Relaxed crystal structures

YTa2Al4 (I4/mmm), relaxed in r2SCAN:
{"group": "I4/mmm", "cell": {"a": 6.859, "c": 5.459}, "sites": [["Y", "2a", 0, 0, 0], ["Ta", "4d", 0, 0.5, 0.25], ["Al", "8h", 0.306, 0.306, 0]]}

HfTa6Mo5 (Immm), relaxed in r2SCAN:
{"group": "Immm", "cell": {"a": 4.576, "b": 6.529, "c": 13.768}, "sites": [["Ta", "4g", 0, 0.2356, 0], ["Ta", "8l", 0, 0.256, 0.3288], ["Mo", "2b", 0, 0.5, 0.5], ["Mo", "4i", 0, 0, 0.1682], ["Mo", "4j", 0.5, 0, 0.3373], ["Hf", "2c", 0.5, 0.5, 0]]}
